Relaxed structures from a DFT study of O on N's site next to Si on N's site in Si3N4 (P63/m)

They can include metastable forms, forms that only their symmetry keeps from distorting, and reference structures, such as a clean host or a free molecule. Many lattices were held, and may come from another functional. Learned potentials proposed many of the starting structures, and made any amorphous part.

A supercell with the defect (46 N, 1 O and 37 Si atoms, charge -2), relaxed in r2SCAN:
84
Lattice="3.8027 -6.5865 -5.8122 3.8027 6.5865 -5.8122 7.6055 0 5.8122" pbc="T T T"
N 6.224 -1.994 -9.489
N 6.711 2.066 -9.488
N 9.964 -0.202 -9.44
N 8.609 -2.146 -7.997
Si 5.365 -1.584 -8.035
Si 10.013 -1.129 -7.979
N 8.959 1.931 -7.948
Si 7.358 2.672 -7.796
O 5.791 2.465 -7.359
Si 4.994 1.177 -6.763
Si 7.818 -2.726 -6.571
N 6.168 -2.248 -6.649
N 9.981 -0.196 -6.514
Si 9.819 1.535 -6.5
Si 6.298 0.276 -5.271
Si 7.484 2.684 -5.189
N 5.225 -4.616 -5.107
Si 3.618 -3.982 -5.091
N 3.773 -2.259 -5.111
N 8.597 -2.204 -5.09
N 11.386 -2.177 -5.055
Si 5.404 -1.701 -5.133
Si 12.981 -1.499 -5.101
Si 9.988 -1.148 -5.072
N 12.795 0.216 -5.129
N 4.818 4.408 -5.118
Si 6.229 5.432 -5.086
N 9.11 2.043 -5.017
N 7.624 4.462 -5.032
N 2.444 -0.212 -3.657
Si 12.856 1.175 -3.669
Si 4.021 3.909 -3.655
Si 5.987 -5.065 -3.612
N 7.604 -4.43 -3.634
N 10.367 -4.394 -3.623
Si 7.793 -2.718 -3.627
N 6.162 -2.179 -3.592
N 9.967 -0.205 -3.618
Si 5.292 1.248 -3.596
Si 9.863 1.534 -3.589
N 3.807 2.2 -3.607
N 11.457 2.215 -3.601
N 6.574 2.44 -3.584
N 10.014 4.613 -3.63
N 12.689 0.11 -2.33
Si 11.203 -3.951 -2.18
N 3.763 -2.183 -2.171
N 8.603 -2.177 -2.187
N 11.377 -2.241 -2.187
Si 5.367 -1.535 -2.193
Si 10.02 -1.175 -2.186
Si 2.399 -1.139 -2.181
N 5.288 0.208 -2.155
N 8.938 1.96 -2.172
Si 7.404 2.766 -2.168
Si 9.208 5.097 -2.176
N 7.62 4.469 -2.105
Si 11.595 3.904 -0.754
Si 8.99 -5.426 -0.746
N 10.41 -4.451 -0.74
N 7.619 -4.385 -0.746
Si 7.796 -2.67 -0.73
N 6.214 -1.977 -0.727
N 2.404 -0.198 -0.723
N 9.984 -0.228 -0.725
Si 5.245 1.141 -0.722
Si 2.247 1.521 -0.738
Si 9.705 1.493 -0.706
N 3.854 2.149 -0.734
N 6.596 2.227 -0.714
N 11.229 2.205 -0.703
N 10.013 4.634 -0.725
N 8.604 -2.162 0.722
Si 5.393 -1.508 0.73
Si 10.04 -1.187 0.724
N 5.285 0.218 0.733
N 8.917 1.932 0.761
Si 7.372 2.699 0.75
Si 7.801 -2.647 2.183
Si 5.19 1.152 2.172
Si 9.837 1.507 2.173
N 8.506 -1.996 3.612
N 5.228 0.223 3.616
N 8.976 1.914 3.618

A supercell with the defect (46 N, 1 O and 37 Si atoms, charge -2), relaxed in HSE06:
84
Lattice="3.8027 -6.5865 -5.8122 3.8027 6.5865 -5.8122 7.6055 0 5.8122" pbc="T T T"
N 6.226 -1.994 -9.489
N 6.713 2.065 -9.489
N 9.964 -0.199 -9.44
N 8.612 -2.147 -7.996
Si 5.366 -1.588 -8.035
Si 10.016 -1.128 -7.98
N 8.956 1.934 -7.946
Si 7.354 2.671 -7.8
O 5.79 2.454 -7.365
Si 4.99 1.172 -6.765
Si 7.822 -2.727 -6.569
N 6.17 -2.253 -6.649
N 9.981 -0.194 -6.515
Si 9.816 1.537 -6.499
Si 6.289 0.266 -5.269
Si 7.483 2.693 -5.19
N 5.224 -4.614 -5.106
Si 3.615 -3.983 -5.093
N 3.77 -2.263 -5.113
N 8.598 -2.203 -5.088
N 11.386 -2.176 -5.055
Si 5.402 -1.713 -5.133
Si 12.982 -1.5 -5.101
Si 9.989 -1.146 -5.073
N 12.797 0.216 -5.126
N 4.82 4.408 -5.117
Si 6.229 5.436 -5.086
N 9.105 2.042 -5.016
N 7.625 4.468 -5.028
N 2.441 -0.211 -3.659
Si 12.856 1.175 -3.665
Si 4.024 3.909 -3.654
Si 5.985 -5.061 -3.61
N 7.603 -4.429 -3.633
N 10.367 -4.396 -3.625
Si 7.795 -2.718 -3.625
N 6.161 -2.182 -3.59
N 9.968 -0.204 -3.618
Si 5.29 1.247 -3.593
Si 9.863 1.536 -3.588
N 3.808 2.201 -3.603
N 11.457 2.215 -3.6
N 6.576 2.436 -3.588
N 10.016 4.615 -3.631
N 12.685 0.106 -2.331
Si 11.202 -3.952 -2.181
N 3.76 -2.183 -2.169
N 8.604 -2.176 -2.185
N 11.377 -2.243 -2.188
Si 5.364 -1.536 -2.192
Si 10.023 -1.174 -2.186
Si 2.398 -1.137 -2.181
N 5.284 0.207 -2.154
N 8.94 1.964 -2.172
Si 7.404 2.767 -2.17
Si 9.209 5.097 -2.176
N 7.621 4.469 -2.105
Si 11.597 3.903 -0.753
Si 8.987 -5.427 -0.745
N 10.408 -4.452 -0.742
N 7.617 -4.384 -0.745
Si 7.796 -2.67 -0.73
N 6.214 -1.976 -0.727
N 2.402 -0.195 -0.725
N 9.986 -0.226 -0.726
Si 5.245 1.141 -0.721
Si 2.248 1.525 -0.739
Si 9.706 1.496 -0.705
N 3.857 2.149 -0.732
N 6.597 2.225 -0.716
N 11.23 2.205 -0.701
N 10.015 4.635 -0.726
N 8.605 -2.163 0.722
Si 5.395 -1.506 0.73
Si 10.04 -1.187 0.724
N 5.283 0.219 0.734
Si 7.372 2.701 0.748
N 8.919 1.937 0.761
Si 7.802 -2.648 2.183
Si 5.188 1.152 2.173
Si 9.838 1.509 2.173
N 8.507 -1.998 3.612
N 5.226 0.223 3.617
N 8.976 1.916 3.617

A supercell with the defect (46 N, 1 O and 37 Si atoms, charge -2), relaxed in PBEsol:
84
Lattice="3.8027 -6.5865 -5.8122 3.8027 6.5865 -5.8122 7.6055 0 5.8122" pbc="T T T"
N 6.237 -2.011 -9.487
N 6.705 2.072 -9.47
N 9.969 -0.187 -9.444
N 8.62 -2.139 -7.998
Si 5.376 -1.599 -8.033
Si 10.023 -1.115 -7.981
N 8.947 1.942 -7.946
Si 7.338 2.669 -7.795
O 5.755 2.483 -7.339
Si 4.992 1.151 -6.731
Si 7.836 -2.728 -6.571
N 6.173 -2.271 -6.645
N 9.986 -0.18 -6.515
Si 9.813 1.552 -6.5
Si 6.379 0.266 -5.279
Si 7.456 2.682 -5.199
N 5.214 -4.605 -5.106
Si 3.605 -3.972 -5.085
N 3.776 -2.25 -5.109
N 8.61 -2.196 -5.091
N 11.389 -2.175 -5.054
Si 5.412 -1.695 -5.135
Si 12.994 -1.516 -5.101
Si 10 -1.134 -5.074
N 12.798 0.204 -5.119
N 4.832 4.409 -5.123
Si 6.235 5.445 -5.089
N 9.097 2.061 -5.018
N 7.617 4.455 -5.035
N 2.454 -0.198 -3.659
Si 12.85 1.168 -3.657
Si 4.045 3.9 -3.658
Si 5.979 -5.046 -3.612
N 7.603 -4.431 -3.636
N 10.346 -4.39 -3.622
Si 7.808 -2.72 -3.629
N 6.165 -2.195 -3.597
N 9.971 -0.189 -3.62
Si 5.29 1.219 -3.619
Si 9.858 1.552 -3.587
N 3.813 2.19 -3.61
N 11.458 2.216 -3.597
N 6.551 2.445 -3.598
N 10.017 4.595 -3.633
N 12.692 0.1 -2.317
Si 11.187 -3.948 -2.179
N 3.758 -2.187 -2.168
N 8.615 -2.17 -2.19
N 11.379 -2.24 -2.187
Si 5.368 -1.551 -2.197
Si 10.032 -1.162 -2.189
Si 2.406 -1.124 -2.182
N 5.29 0.192 -2.168
N 8.924 1.968 -2.175
Si 7.384 2.771 -2.173
Si 9.219 5.08 -2.174
N 7.621 4.47 -2.103
Si 11.624 3.884 -0.761
Si 8.983 -5.439 -0.741
N 7.619 -4.386 -0.746
N 10.396 -4.447 -0.734
Si 7.81 -2.671 -0.734
N 6.22 -1.992 -0.732
N 2.412 -0.18 -0.724
N 9.989 -0.217 -0.727
Si 5.238 1.125 -0.729
Si 2.241 1.543 -0.741
Si 9.69 1.502 -0.705
N 3.857 2.148 -0.736
N 6.579 2.227 -0.719
N 11.226 2.191 -0.684
N 10.029 4.613 -0.725
N 8.615 -2.158 0.719
Si 5.395 -1.528 0.726
Si 10.046 -1.174 0.724
N 5.286 0.201 0.729
Si 7.352 2.704 0.749
N 8.898 1.935 0.763
Si 7.814 -2.646 2.18
Si 5.18 1.137 2.171
Si 9.831 1.522 2.171
N 8.508 -1.975 3.607
N 5.23 0.209 3.619
N 8.963 1.92 3.615

A supercell with the defect (46 N, 1 O and 37 Si atoms, charge -2), relaxed in RPBE:
84
Lattice="3.8027 -6.5865 -5.8122 3.8027 6.5865 -5.8122 7.6055 0 5.8122" pbc="T T T"
N 6.235 -2.007 -9.486
N 6.71 2.069 -9.459
N 9.966 -0.192 -9.444
N 8.614 -2.136 -7.999
Si 5.375 -1.594 -8.032
Si 10.019 -1.118 -7.982
N 8.949 1.935 -7.946
Si 7.344 2.669 -7.771
O 5.751 2.504 -7.318
Si 4.995 1.156 -6.723
Si 7.832 -2.728 -6.572
N 6.17 -2.268 -6.645
N 9.983 -0.184 -6.516
Si 9.817 1.547 -6.501
Si 6.386 0.269 -5.282
Si 7.467 2.676 -5.207
N 5.212 -4.612 -5.105
Si 3.607 -3.971 -5.076
N 3.777 -2.246 -5.107
N 8.606 -2.195 -5.092
N 11.388 -2.176 -5.055
Si 5.413 -1.685 -5.136
Si 12.994 -1.515 -5.102
Si 9.998 -1.137 -5.074
N 12.803 0.205 -5.118
N 4.824 4.415 -5.123
Si 6.231 5.442 -5.09
N 9.103 2.056 -5.018
N 7.616 4.452 -5.043
N 2.457 -0.199 -3.66
Si 12.855 1.169 -3.656
Si 4.04 3.901 -3.659
Si 5.979 -5.052 -3.612
N 7.603 -4.433 -3.637
N 10.349 -4.391 -3.622
Si 7.804 -2.72 -3.63
N 6.164 -2.191 -3.6
N 9.968 -0.192 -3.621
Si 5.293 1.219 -3.627
Si 9.861 1.548 -3.586
N 3.814 2.189 -3.614
N 11.461 2.218 -3.595
N 6.554 2.446 -3.606
N 10.013 4.596 -3.636
N 12.699 0.106 -2.31
Si 11.189 -3.949 -2.177
N 3.759 -2.186 -2.168
N 8.609 -2.168 -2.191
N 11.379 -2.239 -2.188
Si 5.369 -1.548 -2.199
Si 10.028 -1.165 -2.189
Si 2.405 -1.124 -2.183
N 5.298 0.194 -2.173
N 8.921 1.959 -2.177
Si 7.385 2.768 -2.179
Si 9.218 5.081 -2.175
N 7.62 4.469 -2.106
Si 11.623 3.884 -0.763
Si 8.989 -5.438 -0.74
N 7.623 -4.386 -0.745
N 10.402 -4.447 -0.729
Si 7.809 -2.67 -0.734
N 6.22 -1.988 -0.733
N 2.41 -0.182 -0.724
N 9.984 -0.221 -0.728
Si 5.239 1.125 -0.733
Si 2.239 1.539 -0.74
Si 9.686 1.496 -0.705
N 3.856 2.147 -0.738
N 6.581 2.226 -0.723
N 11.22 2.188 -0.677
N 10.027 4.614 -0.726
N 8.611 -2.154 0.719
Si 5.393 -1.527 0.723
Si 10.045 -1.174 0.724
N 5.291 0.202 0.727
Si 7.352 2.701 0.747
N 8.893 1.925 0.763
Si 7.81 -2.642 2.179
Si 5.183 1.137 2.17
Si 9.831 1.519 2.17
N 8.498 -1.959 3.604
N 5.237 0.211 3.619
N 8.962 1.914 3.614
